Relaxed crystal structures

Ca2HfO4 (Pmc21), relaxed in r2SCAN:
{"group": "Pmc2_1", "cell": {"a": 11.991, "b": 5.614, "c": 5.737}, "sites": [["Ca", "2a", 0, 0.2189, 0.95], ["Ca", "2b", 0.5, 0.7366, 0.0715], ["Ca", "4c", 0.1798, 0.7364, 0.9672], ["Hf", "4c", 0.3332, 0.247, 0.0207], ["O", "2a", 0, 0.1685, 0.5545], ["O", "2b", 0.5, 0.1441, 0.984], ["O", "4c", 0.169, 0.3443, 0.0645], ["O", "4c", 0.369, 0.4493, 0.3224], ["O", "4c", 0.2977, 0.0527, 0.7226]]}

Ca2HfO4 (P4122), relaxed in r2SCAN:
{"group": "P4_122", "cell": {"a": 6.687, "c": 9.206}, "sites": [["Ca", "4a", 0, 0.2543, 0], ["Hf", "4b", 0.5, 0.2504, 0], ["Ca", "4c", 0.251, 0.251, 0.375], ["O", "8d", 0.9564, 0.7252, 0.2455], ["O", "8d", 0.521, 0.273, 0.2274]]}
